Relaxed structures from a DFT study of these cases:
- an O vacancy with 2 N in place of 2 O beside it near the interface of amorphous SiO2 on amorphous InGaZnO4 (model 2)
- an O vacancy near the interface of amorphous SiO2 on amorphous InGaZnO4 (model 2)

They can include metastable forms and reference structures, such as a clean host or a free molecule. Learned potentials proposed many of the starting structures, and made any amorphous part.

A periodic cell (Ga20In20N2O147Si35Zn20, charge -2), relaxed in r2SCAN:
244
Lattice="11 0 0 0 11 0 0 0 26.7144" pbc="T T T"
In 8.365 5.744 0.077
In 10.985 9.022 0.084
Zn 9.01 1.137 0.23
O 6.965 1.412 0.158
O 3.511 9.044 0.155
O 7.226 3.913 0.514
Zn 10.701 3.502 0.618
O 6.681 6.882 0.728
O 6.803 9.467 0.908
O 9.736 10.535 0.992
Zn 5.916 0.163 1.084
Ga 2.534 10.514 1.116
Zn 2.652 7.549 1.244
O 9.728 7.809 1.312
Zn 2.326 2.532 1.734
O 3.948 6.218 1.659
O 4.215 0.029 1.819
O 9.505 2.387 1.76
O 1.427 9.165 1.809
O 0.993 4.051 2.015
O 9.055 5.306 2.065
O 1.612 0.833 2.161
In 8.483 9.221 2.287
Zn 10.688 6.538 2.36
Zn 10.545 0.724 2.459
In 7.872 3.409 2.585
In 5.703 6.641 2.584
O 3.549 3.319 2.911
O 1.486 6.818 2.909
In 2.832 5.225 3.178
O 6.575 1.968 3.35
O 7.46 7.618 3.435
Ga 4.551 10.241 3.494
O 8.918 10.83 3.531
O 6.732 5.041 3.612
Ga 1.612 8.567 3.639
O 3.52 8.731 3.679
O 6.363 10.184 3.73
In 0.051 3.611 3.819
Ga 8.476 5.955 3.827
Zn 4.786 2.374 4.02
O 0.134 1.629 4.228
Zn 1.898 0.829 4.31
O 9.116 4.045 4.378
O 4.421 6.241 4.374
O 10.071 6.699 4.382
O 3.853 0.606 4.519
Ga 7.338 0.665 4.467
O 0.906 10.005 4.602
O 1.534 4.643 5.057
Zn 6.895 8.656 5.11
Zn 10.05 0.053 5.159
Ga 5.702 5.117 5.311
Ga 3.713 7.702 5.429
O 1.784 7.763 5.513
O 4.517 3.644 5.553
O 8.638 1.355 5.655
O 5.035 8.999 5.916
O 8.357 9.537 6.033
Ga 2.737 3.622 6.14
In 0.217 6.334 6.137
O 6.619 6.705 6.055
O 6.196 0.945 6.228
O 2.306 1.815 6.23
In 9.043 3.263 6.437
O 7.008 4.189 6.372
In 4.338 0.031 6.537
Ga 1.087 9.481 6.453
O 10.989 10.975 6.908
O 9.512 5.328 7.015
O 3.983 6.652 6.969
O 2.698 9.861 7.246
Zn 7.904 0.401 7.317
Zn 6.176 2.668 7.316
Ga 7.715 5.787 7.265
Ga 0.872 1.492 7.407
O 10.905 3.054 7.436
O 10.86 8.309 7.385
Zn 5.57 7.725 7.488
Ga 9.02 8.807 7.567
O 2.8 4.11 7.901
O 8.054 2.28 8.133
O 1.074 6.077 8.162
Ga 2.99 5.972 8.338
O 8.085 7.397 8.281
O 4.407 0.637 8.578
O 8.396 10.124 8.734
Zn 0.175 4.428 8.826
Zn 3.351 2.498 8.874
O 5.394 3.058 9.022
O 7.23 5.17 8.994
O 5.43 8.828 8.971
O 1.682 1.389 9.054
Ga 0.676 7.828 9.181
In 3.527 9.733 9.196
O 2.578 7.746 9.485
O 4.308 5.863 9.663
Ga 8.598 2.693 9.832
Ga 8.665 6.148 9.783
Ga 5.688 4.662 9.902
O 10.211 7.17 10.022
O 0.527 9.571 10.024
Zn 9.811 10.529 10.029
O 9.959 1.475 10.124
O 9.488 4.374 10.148
In 6.954 8.89 10.371
In 5.241 1.318 10.485
Ga 0.698 1.91 10.496
O 1.022 3.748 10.707
O 3.655 2.616 10.85
O 7.349 2.153 11.103
Ga 3.743 7.072 11.071
O 3.531 10.566 11.1
O 7.876 7.087 11.17
O 6.113 10.628 11.301
O 8.706 9.71 11.491
Ga 2.686 3.89 11.662
O 5.984 4.822 11.702
O 5.334 7.88 11.777
In 1.604 10.087 11.763
Zn 10.555 4.571 11.911
O 2.986 5.658 12.017
O 0.912 1.088 12.101
In 9.816 7.927 12.09
O 2.746 8.224 12.273
O 0.037 6.28 12.426
In 7.626 0.378 12.455
Zn 6.833 3.4 12.659
In 6.778 6.458 12.881
In 4.378 9.513 12.895
Zn 1.651 6.797 13.164
O 0.28 9.104 13.191
O 2.51 3.499 13.432
O 6.131 1.836 13.455
O 10.325 3.496 13.619
O 8.004 4.661 13.576
O 8.996 0.732 13.845
O 8.829 7.267 13.769
O 2.399 10.453 13.835
In 0.96 2.125 13.882
In 3.845 5.031 14.197
O 5.621 10.485 14.184
Si 1.078 9.774 14.463
Si 9.137 4.086 14.6
Si 5.566 1.001 14.736
N 6.526 7.64 14.683
O 2.147 6.31 15.033
Si 8.16 7.917 15.071
O 0.075 10.905 15.073
Si 9.433 10.872 15.121
O 4.082 1.466 15.182
O 8.713 9.443 15.172
O 3.979 8.116 15.348
O 8.387 2.957 15.481
Si 5.232 7.036 15.515
O 9.739 5.089 15.743
O 1.385 8.739 15.653
O 1.581 2.329 15.761
Si 2.512 7.611 15.923
O 6.53 1.209 16.038
Si 3.122 2.333 16.145
O 3.821 3.833 16.225
O 9.069 0.628 16.505
Si 7.963 1.798 16.51
O 8.551 7.252 16.512
N 5.199 6.13 16.843
Si 9.199 5.883 17.056
Si 4.656 4.696 17.389
O 2.599 7.5 17.531
O 3.13 1.758 17.656
O 8.143 5.005 17.909
O 7.971 2.36 18.028
O 5.828 3.722 17.954
O 10.374 6.254 18.121
O 0.702 0.706 18.421
Si 7.329 3.758 18.519
O 3.615 4.769 18.641
Si 1.99 1.685 18.773
Si 2.573 7.87 19.092
O 1.384 3.114 19.231
O 9.804 9.733 19.296
O 2.971 9.411 19.408
Si 10.812 6.542 19.649
O 1.1 7.508 19.642
Si 10.824 10.986 19.578
O 2.826 1.023 20.006
O 3.598 7.007 19.981
O 7.35 3.824 20.144
Si 3.776 5.413 20.101
O 9.925 1.088 20.383
O 0.116 5.121 20.398
O 9.709 7.397 20.506
Si 2.527 10.521 20.505
Si 1.244 3.964 20.6
O 0.929 10.401 20.629
Si 9.273 8.947 20.652
O 5.222 5.231 20.75
O 2.629 4.705 21.007
O 7.682 9.004 21.024
Si 6.465 4.428 21.352
Si 9.384 0.562 21.821
O 0.935 2.87 21.765
O 7.759 0.513 21.926
O 9.801 9.949 21.883
O 3.176 10.378 21.957
O 7.327 5.447 22.242
O 5.849 3.23 22.252
Si 7.231 9.989 22.261
O 5.641 9.856 22.355
O 10.024 1.504 22.964
Si 4.362 10.58 23.009
Si 0.45 2.264 23.168
O 4.797 1.095 23.343
O 9.615 4.979 23.393
O 8.789 7.385 23.375
Si 8.242 5.853 23.505
Si 5.272 2.609 23.6
O 7.828 9.716 23.755
O 1.375 1.214 24.016
O 3.933 3.362 24.183
O 0.474 3.478 24.223
O 0.931 6.005 24.282
Si 8.861 8.637 24.4
O 3.86 9.909 24.381
Si 10.77 4.889 24.494
O 6.427 2.756 24.744
O 3.214 7.342 24.815
O 7.534 5.592 24.906
O 10.301 9.136 24.853
Si 2.046 6.371 25.398
Si 3.99 8.658 25.384
O 5.576 8.333 25.455
Si 1.195 1.26 25.646
Si 3.447 3.514 25.716
O 8.153 8.137 25.802
O 2.741 4.953 25.914
O 10.218 4.898 26.039
O 10.773 1.822 26.18
O 2.363 2.357 26.244
O 1.532 10.805 26.261
Si 6.348 2.866 26.366
O 1.291 7.144 26.596
Si 6.729 8.239 26.555
O 4.746 3.159 26.662

A periodic cell (Ga20In20N2O147Si35Zn20), relaxed in r2SCAN:
244
Lattice="11 0 0 0 11 0 0 0 26.7144" pbc="T T T"
In 8.376 5.726 0.04
O 6.97 1.419 0.117
In 0.006 9.041 0.075
Zn 9.027 1.158 0.199
O 3.543 9.064 0.156
O 7.248 3.913 0.5
Zn 10.73 3.512 0.598
O 6.721 6.873 0.74
O 6.817 9.458 0.9
Zn 5.894 0.137 0.959
O 9.75 10.557 0.976
Ga 2.553 10.539 1.095
Zn 2.674 7.571 1.239
O 9.767 7.84 1.331
Zn 2.353 2.571 1.713
O 3.966 6.248 1.693
O 4.238 0.057 1.799
O 9.529 2.403 1.751
O 1.465 9.19 1.813
O 1.004 4.084 2.013
O 1.629 0.866 2.144
O 9.066 5.327 2.061
Zn 10.717 6.541 2.342
In 8.506 9.236 2.272
Zn 10.566 0.745 2.428
In 7.893 3.432 2.568
In 5.726 6.669 2.594
O 1.498 6.84 2.938
O 3.533 3.334 2.961
In 2.848 5.254 3.199
O 6.598 2.008 3.364
O 7.472 7.643 3.454
Ga 4.562 10.276 3.473
O 8.945 10.84 3.525
O 6.75 5.066 3.635
Ga 1.647 8.595 3.639
O 3.552 8.759 3.722
In 0.071 3.622 3.811
Ga 8.491 5.981 3.811
O 6.362 10.191 3.768
Zn 4.809 2.398 4.027
O 0.164 1.644 4.239
Zn 1.919 0.837 4.251
Ga 7.367 0.668 4.411
O 9.139 4.06 4.384
O 4.439 6.264 4.425
O 10.076 6.707 4.41
O 3.853 0.631 4.506
O 0.932 10.02 4.618
Zn 10.093 0.105 5.146
O 1.55 4.645 5.088
Zn 6.865 8.677 5.119
Ga 5.727 5.142 5.324
Ga 3.723 7.716 5.478
O 1.804 7.783 5.539
O 8.618 1.345 5.644
O 4.561 3.649 5.6
O 5.03 9.012 6.009
O 8.316 9.574 6.05
In 0.257 6.338 6.108
O 6.637 6.739 6.12
Ga 2.769 3.633 6.169
O 6.147 0.979 6.26
O 2.375 1.808 6.31
In 9.008 3.252 6.4
O 7.028 4.23 6.411
Ga 1.111 9.49 6.466
In 4.267 0.097 6.551
O 10.997 10.977 6.925
O 9.526 5.319 7.118
O 3.96 6.648 7.051
Zn 7.837 0.415 7.27
Zn 6.122 2.706 7.281
Ga 7.717 5.809 7.317
O 2.697 9.864 7.305
Ga 0.89 1.493 7.427
O 10.877 3.023 7.374
O 10.876 8.312 7.404
Zn 5.546 7.72 7.511
Ga 9.079 8.849 7.512
O 2.812 4.136 7.927
O 8.019 2.29 8.136
O 1.026 6.076 8.162
O 8.197 7.449 8.346
Ga 2.941 5.983 8.415
O 4.412 0.567 8.641
Zn 10.922 4.514 8.616
O 8.428 10.159 8.715
Zn 3.322 2.543 8.93
O 5.375 3.074 9.027
O 1.667 1.462 9.101
O 7.151 5.289 9.06
Ga 0.644 7.805 9.205
O 5.395 8.559 9.166
In 3.573 9.644 9.228
O 2.537 7.692 9.526
Ga 8.576 2.676 9.827
Ga 8.693 6.184 9.808
Ga 5.64 4.658 9.941
O 4.099 5.705 9.915
O 0.503 9.577 9.973
Zn 9.858 10.605 10.01
O 9.977 1.527 10.129
O 9.468 4.38 10.134
In 7.165 8.998 10.114
O 10.299 7.081 10.223
In 5.284 1.333 10.44
Ga 0.698 1.986 10.548
O 3.691 2.602 10.916
O 1.061 3.778 10.932
O 7.351 2.127 11.13
O 7.827 7.162 11.139
O 6.139 10.572 11.109
O 3.504 10.45 11.157
Ga 3.668 6.941 11.288
O 8.759 9.744 11.478
In 1.526 10.061 11.711
Ga 2.737 3.822 11.807
O 5.964 4.752 11.763
Zn 10.547 4.609 11.902
O 0.881 1.045 12.107
In 9.617 7.942 12.24
O 2.558 8.144 12.242
O 5.141 7.634 12.312
O 3.002 5.569 12.446
In 7.489 0.254 12.467
Zn 6.931 3.349 12.677
O 10.665 6.236 12.832
In 6.784 6.389 12.777
In 4.23 9.483 12.947
Zn 1.359 6.932 13.171
O 0.216 9.026 13.255
O 6.019 1.898 13.459
O 2.501 3.318 13.56
O 10.276 3.39 13.598
O 8.03 4.706 13.602
O 8.156 7.558 13.844
O 2.351 10.378 13.81
O 8.774 0.626 13.925
In 0.859 2.014 13.936
O 5.732 10.475 13.958
In 3.251 4.971 14.532
Si 0.999 9.808 14.463
Si 9.167 4.063 14.604
Si 5.573 0.933 14.679
O 0.054 0.061 14.925
O 1.901 6.475 15.12
O 4.052 1.138 15.198
Si 9.422 10.889 15.173
O 3.798 8.288 15.299
Si 8.071 8.066 15.41
O 9.077 9.347 15.385
O 8.328 2.998 15.494
O 9.929 4.985 15.719
Si 5.154 7.482 15.725
O 1.612 2.218 15.799
N 4.79 5.855 15.824
N 6.481 8.321 15.798
O 1.245 8.905 15.775
O 6.524 1.144 15.983
Si 2.364 7.772 15.979
Si 3.149 2.069 16.149
O 3.937 3.544 16.147
O 9.089 0.688 16.53
Si 7.917 1.795 16.487
O 8.711 7.08 16.519
Si 4.735 4.672 17.066
Si 9.488 5.796 17.061
O 2.701 7.629 17.539
O 3.197 1.605 17.686
O 6.137 4.212 17.66
O 7.813 2.321 18.006
O 8.588 4.879 18.037
O 10.68 6.3 18.045
O 0.75 0.654 18.4
O 3.806 4.971 18.35
Si 7.477 3.815 18.489
Si 2.016 1.641 18.776
O 1.428 3.107 19.128
Si 2.662 7.961 19.132
O 9.846 9.704 19.267
O 3.069 9.486 19.451
Si 10.943 6.568 19.633
Si 10.862 10.951 19.564
O 1.219 7.554 19.701
Si 3.908 5.453 19.906
O 3.743 7.051 19.882
O 2.816 1.074 20.072
O 7.36 3.793 20.094
O 9.967 1.074 20.337
O 0.224 5.136 20.36
O 9.775 7.382 20.436
Si 1.337 3.96 20.51
O 5.331 5.242 20.569
Si 9.313 8.928 20.634
O 0.967 10.379 20.622
Si 2.56 10.561 20.565
O 2.769 4.685 20.749
O 7.726 8.986 21.012
Si 6.505 4.443 21.307
O 1.058 2.912 21.72
Si 9.439 0.56 21.79
O 7.817 0.511 21.905
O 9.846 9.941 21.853
O 3.194 10.4 22.012
O 5.83 3.296 22.219
O 7.367 5.465 22.185
Si 7.273 9.99 22.242
O 5.678 9.887 22.322
O 10.109 1.53 22.89
Si 4.421 10.611 23.02
Si 0.528 2.297 23.118
O 4.847 1.134 23.313
O 9.635 4.982 23.366
O 8.82 7.39 23.354
Si 8.265 5.86 23.473
Si 5.286 2.655 23.577
O 7.855 9.714 23.74
O 1.43 1.248 23.994
O 3.939 3.388 24.163
O 0.521 3.51 24.172
O 0.937 6.039 24.276
Si 8.886 8.636 24.391
O 3.956 9.955 24.411
Si 10.792 4.903 24.467
O 6.444 2.804 24.716
O 3.207 7.392 24.796
O 10.322 9.144 24.846
O 7.543 5.596 24.866
Si 2.056 6.405 25.387
Si 4.021 8.674 25.384
O 5.595 8.293 25.462
Si 1.219 1.288 25.622
Si 3.461 3.549 25.699
O 8.18 8.123 25.794
O 2.766 4.992 25.9
O 10.234 4.897 26.014
O 10.79 1.845 26.148
O 2.373 2.396 26.239
O 1.554 10.834 26.244
Si 6.361 2.882 26.339
O 4.761 3.184 26.643
O 1.308 7.164 26.602
Si 6.756 8.22 26.552

A periodic cell (Ga20In20N2O147Si35Zn20, charge -2), relaxed in r2SCAN:
244
Lattice="11 0 0 0 11 0 0 0 26.7144" pbc="T T T"
O 6.962 1.391 0.126
In 8.365 5.714 0.061
In 0.002 9.023 0.105
Zn 9.019 1.131 0.215
O 3.532 9.055 0.159
O 7.241 3.891 0.494
Zn 10.707 3.492 0.62
O 6.705 6.866 0.742
O 6.818 9.457 0.906
O 9.744 10.537 0.995
Zn 5.922 0.152 1.087
Ga 2.547 10.529 1.124
Zn 2.664 7.564 1.254
O 9.746 7.817 1.338
O 9.496 2.38 1.744
Zn 2.326 2.546 1.743
O 3.951 6.227 1.677
O 4.225 0.031 1.835
O 1.44 9.177 1.81
O 0.978 4.056 2.031
O 9.044 5.301 2.064
O 1.614 0.846 2.166
In 8.489 9.217 2.297
Zn 10.688 6.515 2.364
Zn 10.539 0.729 2.461
In 7.867 3.401 2.58
In 5.703 6.644 2.598
O 3.56 3.337 2.905
O 1.479 6.826 2.914
In 2.827 5.235 3.195
O 6.567 1.965 3.348
O 7.454 7.614 3.449
Ga 4.535 10.235 3.516
O 8.906 10.829 3.534
O 6.723 5.038 3.628
Ga 1.597 8.573 3.647
O 3.501 8.726 3.684
O 6.35 10.178 3.734
In 0.047 3.61 3.845
Ga 8.464 5.946 3.827
Zn 4.775 2.37 4.021
O 0.109 1.623 4.226
Zn 1.876 0.825 4.326
O 9.099 4.035 4.379
O 4.415 6.245 4.405
O 10.059 6.676 4.394
O 3.833 0.608 4.527
Ga 7.319 0.656 4.467
O 0.887 10.001 4.619
O 1.534 4.644 5.053
Zn 6.875 8.656 5.118
Zn 10.029 0.048 5.172
Ga 5.697 5.12 5.331
Ga 3.682 7.698 5.454
O 1.759 7.762 5.527
O 4.517 3.635 5.564
O 8.603 1.337 5.668
O 5.004 9.002 5.902
O 8.339 9.526 6.036
Ga 2.729 3.619 6.143
In 0.19 6.351 6.15
O 6.616 6.711 6.099
O 6.159 0.952 6.237
O 2.276 1.815 6.236
In 8.981 3.251 6.426
O 6.989 4.209 6.411
Ga 1.064 9.48 6.484
In 4.297 0.043 6.558
O 10.972 10.979 6.917
O 3.939 6.656 7.018
O 9.489 5.311 7.074
Zn 7.846 0.415 7.338
Zn 6.114 2.682 7.315
Ga 7.689 5.798 7.341
O 2.68 9.846 7.266
Ga 0.837 1.506 7.423
O 10.852 3.053 7.385
O 10.823 8.306 7.409
Zn 5.539 7.728 7.465
Ga 8.993 8.833 7.586
O 2.776 4.129 7.887
O 7.997 2.296 8.15
O 0.995 6.072 8.174
Ga 2.91 5.976 8.373
O 8.132 7.401 8.352
O 4.345 0.661 8.588
Zn 10.914 4.508 8.705
O 8.354 10.146 8.739
Zn 3.288 2.539 8.903
O 5.417 8.841 8.92
O 5.343 3.095 9.02
O 1.621 1.469 9.078
O 7.128 5.25 9.066
Ga 0.583 7.818 9.236
In 3.523 9.714 9.217
O 2.499 7.728 9.502
O 4.099 5.755 9.814
Ga 8.547 2.683 9.857
Ga 8.601 6.183 9.893
Ga 5.607 4.668 9.973
O 0.434 9.589 9.974
O 9.936 1.504 10.121
O 9.437 4.378 10.143
Zn 9.731 10.559 10.074
O 10.218 7.096 10.214
In 5.242 1.397 10.449
In 6.886 8.887 10.374
Ga 0.657 1.988 10.538
O 3.622 2.64 10.878
O 1.01 3.8 10.882
O 7.316 2.169 11.142
Ga 3.622 7.051 11.146
O 3.433 10.541 11.103
O 6.072 10.679 11.166
O 7.754 7.085 11.267
O 8.639 9.704 11.517
O 5.181 7.99 11.69
In 1.484 10.07 11.706
Ga 2.7 3.899 11.76
O 5.894 4.775 11.766
Zn 10.483 4.59 11.955
O 0.861 1.066 12.091
O 2.566 8.196 12.239
O 3.033 5.644 12.336
In 9.569 7.907 12.319
In 7.489 0.314 12.498
Zn 6.919 3.443 12.697
O 10.742 6.246 12.785
In 4.244 9.539 12.891
In 6.506 6.52 12.997
Zn 1.419 6.931 13.182
O 0.231 9.052 13.272
O 6.066 1.936 13.519
O 2.543 3.39 13.523
O 8.188 4.717 13.465
O 10.361 3.365 13.638
O 2.376 10.465 13.751
O 8.88 0.688 13.871
In 0.956 2.013 13.925
O 8.274 7.617 13.923
O 5.774 10.486 13.967
In 3.44 5.011 14.445
Si 1.073 9.821 14.452
Si 9.198 4.067 14.564
Si 5.629 0.935 14.716
O 0.127 0.057 14.949
O 2.022 6.478 15.066
O 3.998 8.22 15.062
Si 9.487 10.976 15.159
O 4.114 1.119 15.256
Si 5.42 7.29 15.318
O 8.237 3.074 15.429
Si 8.153 8.115 15.481
O 9.019 9.504 15.47
O 9.928 4.95 15.733
O 1.474 8.916 15.716
O 1.658 2.164 15.801
N 4.745 5.84 15.922
Si 2.616 7.772 15.861
O 6.603 1.117 16.014
N 6.598 8.135 16.024
Si 3.186 2.054 16.181
O 3.922 3.524 16.191
O 9.222 0.871 16.479
Si 7.964 1.873 16.464
O 9.069 7.245 16.521
Si 9.525 5.822 17.042
Si 4.668 4.674 17.117
O 2.881 7.675 17.455
O 3.214 1.591 17.727
O 6.024 4.136 17.775
O 7.896 2.419 17.982
O 8.425 5.048 17.951
O 10.725 6.092 18.108
O 0.766 0.673 18.423
O 3.726 4.925 18.42
Si 7.453 3.886 18.468
Si 2.038 1.647 18.807
Si 2.738 7.957 19.034
O 1.459 3.111 19.192
O 9.846 9.719 19.275
O 3.119 9.482 19.423
Si 0.016 6.543 19.628
O 1.261 7.565 19.555
Si 10.887 10.943 19.568
Si 3.911 5.447 19.94
O 3.735 7.042 19.903
O 2.817 1.056 20.111
O 7.417 3.841 20.093
O 10.012 1.065 20.369
O 9.859 7.384 20.438
O 0.32 5.173 20.469
Si 2.584 10.521 20.546
Si 1.393 3.96 20.574
O 5.352 5.258 20.585
Si 9.355 8.912 20.633
O 0.991 10.325 20.603
O 2.832 4.655 20.853
O 7.768 8.948 21.029
Si 6.531 4.453 21.298
Si 9.465 0.538 21.804
O 1.079 2.895 21.764
O 7.841 0.482 21.904
O 9.876 9.923 21.867
O 3.216 10.346 21.999
O 5.864 3.294 22.216
O 7.375 5.471 22.206
Si 7.301 9.961 22.242
O 5.706 9.859 22.328
O 10.112 1.51 22.919
Si 4.437 10.586 23.005
Si 0.532 2.278 23.146
O 4.857 1.118 23.27
O 9.635 4.952 23.388
O 8.85 7.368 23.382
Si 8.274 5.845 23.492
Si 5.3 2.636 23.559
O 7.875 9.697 23.746
O 1.433 1.225 24.015
O 3.95 3.358 24.157
O 0.521 3.487 24.205
O 0.938 6.019 24.283
Si 8.898 8.62 24.411
O 3.969 9.951 24.408
Si 10.794 4.884 24.488
O 6.45 2.766 24.712
O 3.206 7.39 24.794
O 7.544 5.585 24.881
O 10.33 9.131 24.872
Si 2.063 6.394 25.388
Si 4.019 8.674 25.39
O 5.592 8.289 25.469
Si 1.22 1.273 25.643
Si 3.466 3.527 25.693
O 8.173 8.117 25.804
O 2.783 4.979 25.881
O 10.232 4.886 26.032
O 10.787 1.825 26.163
O 2.372 2.388 26.241
Si 6.362 2.851 26.337
O 1.561 10.823 26.262
O 4.765 3.161 26.633
O 1.312 7.146 26.601
Si 6.75 8.22 26.563

A periodic cell (Ga20In20N2O147Si35Zn20), relaxed in r2SCAN:
244
Lattice="11 0 0 0 11 0 0 0 26.7144" pbc="T T T"
In 8.426 5.83 0.125
In 10.995 9.034 0.052
O 3.496 9.057 0.096
Zn 9.043 1.169 0.242
O 7.001 1.484 0.187
Zn 10.749 3.526 0.617
O 7.237 3.984 0.583
O 6.677 6.923 0.729
O 6.788 9.494 0.915
Zn 5.906 0.192 0.964
O 9.749 10.543 0.997
Ga 2.558 10.502 1.081
Zn 2.69 7.545 1.216
O 9.73 7.796 1.274
Zn 2.382 2.524 1.726
O 3.975 6.22 1.686
O 4.253 0.008 1.789
O 9.583 2.402 1.808
O 1.467 9.155 1.809
O 1.057 4.046 2.022
O 9.12 5.326 2.105
O 1.656 0.82 2.15
In 8.49 9.234 2.263
Zn 10.731 6.581 2.359
Zn 10.596 0.703 2.456
In 7.937 3.434 2.599
In 5.75 6.63 2.592
O 1.519 6.814 2.944
O 3.546 3.277 3.003
In 2.864 5.212 3.173
O 6.67 1.987 3.398
O 7.507 7.627 3.444
Ga 4.642 10.228 3.454
Ga 1.696 8.567 3.625
O 9.004 10.793 3.567
O 6.806 5.056 3.66
O 3.609 8.713 3.676
In 0.099 3.559 3.802
O 6.447 10.179 3.76
Ga 8.537 5.977 3.851
Zn 4.877 2.363 4.019
Zn 2.001 0.78 4.227
O 0.234 1.59 4.262
O 9.196 4.053 4.413
O 4.503 6.219 4.404
O 10.108 6.758 4.421
O 3.948 0.581 4.489
Ga 7.432 0.657 4.463
O 1.015 9.978 4.631
O 1.602 4.599 5.068
Zn 6.974 8.669 5.113
Zn 10.152 0.056 5.167
Ga 5.798 5.129 5.355
Ga 3.807 7.693 5.419
O 1.881 7.741 5.549
O 4.64 3.619 5.593
O 8.7 1.321 5.694
O 5.094 9.003 5.938
Ga 2.846 3.546 6.065
In 0.289 6.318 6.101
O 6.768 6.741 6.125
O 8.383 9.536 6.139
O 2.487 1.725 6.245
O 6.241 0.939 6.294
In 9.093 3.245 6.446
O 7.083 4.213 6.447
In 4.364 0.059 6.543
Ga 1.198 9.412 6.471
O 0.058 10.881 6.932
O 4.137 6.635 6.98
O 9.626 5.289 7.068
Zn 7.94 0.376 7.34
Ga 1.003 1.38 7.333
Zn 6.231 2.661 7.338
O 0.014 2.926 7.275
Ga 7.84 5.801 7.326
O 2.775 9.85 7.311
Zn 5.674 7.776 7.468
O 10.973 8.277 7.496
Ga 9.164 8.822 7.602
O 2.823 4.05 7.852
O 1.246 6.12 8.102
O 8.112 2.28 8.183
Ga 3.123 5.928 8.284
Zn 0.757 4.244 8.421
O 8.379 7.372 8.441
O 4.511 0.562 8.679
O 8.514 10.111 8.819
O 1.782 1.347 9.007
Zn 3.441 2.468 8.953
O 7.248 5.244 9.041
O 5.58 8.793 9.014
O 5.417 2.986 9.069
In 3.651 9.673 9.229
Ga 0.774 7.718 9.255
O 2.699 7.728 9.591
O 4.257 5.682 9.722
Ga 8.626 2.675 9.894
Ga 5.737 4.598 9.89
Ga 8.804 6.046 9.86
Zn 9.996 10.537 10.064
O 10.01 1.483 10.17
O 0.562 9.382 10.209
O 1.205 3.792 10.289
O 10.566 6.777 10.33
In 7.222 8.881 10.267
Ga 0.777 1.942 10.406
O 9.357 4.315 10.427
In 5.243 1.18 10.611
O 3.709 2.607 11.039
Ga 3.774 6.961 11.077
O 7.363 2.026 11.16
O 8.079 7.104 11.216
O 3.658 10.543 11.173
Zn 10.949 4.839 11.476
O 6.278 10.46 11.477
O 8.915 9.699 11.556
Ga 2.662 3.918 11.698
O 6.008 4.71 11.697
O 5.423 7.675 11.66
O 0.952 0.954 11.918
In 1.713 10.037 11.889
O 2.993 5.656 12.154
In 9.947 7.883 12.223
O 2.918 8.306 12.389
In 7.89 0.372 12.454
Zn 6.652 3.243 12.705
In 6.828 6.351 12.742
In 4.784 9.375 12.732
O 1.237 3.618 12.833
O 0.11 6.131 12.915
Zn 1.876 6.949 13.254
O 0.456 8.999 13.363
O 6.227 1.558 13.528
In 0.456 1.83 13.764
O 7.656 4.602 13.775
O 8.788 7.344 13.845
O 9.287 0.573 13.973
O 9.971 3.35 14.08
O 4.862 10.493 14.398
O 1.393 0.166 14.458
N 6.308 7.478 14.51
In 0.534 4.79 14.558
Si 5.24 1.009 14.742
O 3.894 1.937 14.844
Si 8.693 3.986 14.839
Si 0.719 9.769 14.813
Si 7.879 7.916 15.024
O 7.869 9.555 15.022
O 3.798 7.664 15.235
O 1.608 6.411 15.264
Si 9.025 10.654 15.308
O 1.451 3.055 15.357
Si 5.202 7.009 15.637
O 7.875 2.945 15.717
O 10.358 9.852 15.674
O 9.5 5.08 15.829
O 1.696 8.974 15.795
Si 2.945 2.724 15.91
Si 2.393 7.574 16.071
O 6.058 1.153 16.166
O 3.712 4.102 16.252
O 8.291 7.294 16.49
O 8.607 0.553 16.564
Si 7.491 1.709 16.684
N 5.396 6.118 16.926
Si 8.943 5.956 17.145
O 2.707 1.842 17.237
Si 4.586 4.785 17.452
O 2.674 7.463 17.639
O 7.985 4.956 17.952
O 5.645 3.717 18.067
O 10.16 6.354 18.129
O 7.664 2.261 18.19
O 0.509 0.775 18.333
Si 1.831 1.739 18.569
Si 7.149 3.737 18.628
O 3.54 4.962 18.682
O 1.303 3.16 19.145
Si 2.513 7.896 19.196
O 9.778 9.75 19.313
O 2.918 9.435 19.446
Si 10.737 0.056 19.569
O 0.991 7.545 19.579
O 2.834 1.065 19.652
Si 10.708 6.578 19.654
O 7.265 3.881 20.226
Si 3.687 5.463 20.202
O 3.462 7.058 20.183
O 0.044 5.133 20.331
O 9.814 1.133 20.373
Si 2.518 10.675 20.412
O 9.645 7.426 20.549
Si 1.159 3.956 20.554
O 0.921 10.596 20.593
Si 9.232 8.987 20.678
O 5.128 5.252 20.846
O 2.534 4.675 21.02
O 7.643 9.049 21.029
Si 6.382 4.461 21.449
O 0.854 2.84 21.699
Si 9.325 0.601 21.831
O 7.705 0.548 21.944
O 9.783 9.996 21.883
O 3.205 10.721 21.854
O 5.8 3.214 22.296
O 7.244 5.474 22.338
O 5.583 9.889 22.324
Si 7.174 10.024 22.267
O 9.985 1.524 22.974
Si 4.331 10.645 22.991
Si 0.42 2.273 23.146
O 9.585 5.015 23.408
O 8.756 7.421 23.384
O 4.859 1.077 23.525
Si 8.216 5.892 23.556
Si 5.281 2.622 23.679
O 7.785 9.748 23.752
O 1.358 1.236 24.004
O 3.929 3.374 24.224
O 0.464 3.502 24.178
O 0.922 6.019 24.286
O 3.742 9.838 24.253
Si 8.834 8.683 24.396
Si 10.757 4.904 24.489
O 6.446 2.856 24.795
O 3.237 7.291 24.82
O 10.28 9.182 24.837
O 7.555 5.648 24.981
Si 3.969 8.656 25.323
Si 2.04 6.362 25.403
O 5.57 8.403 25.429
Si 1.192 1.27 25.635
Si 3.446 3.525 25.752
O 8.143 8.2 25.811
O 2.707 4.944 25.956
O 10.233 4.904 26.048
O 10.781 1.85 26.18
O 2.377 2.344 26.261
O 1.514 10.812 26.253
Si 6.368 2.945 26.416
Si 6.709 8.275 26.544
O 1.298 7.159 26.599
O 4.75 3.193 26.71
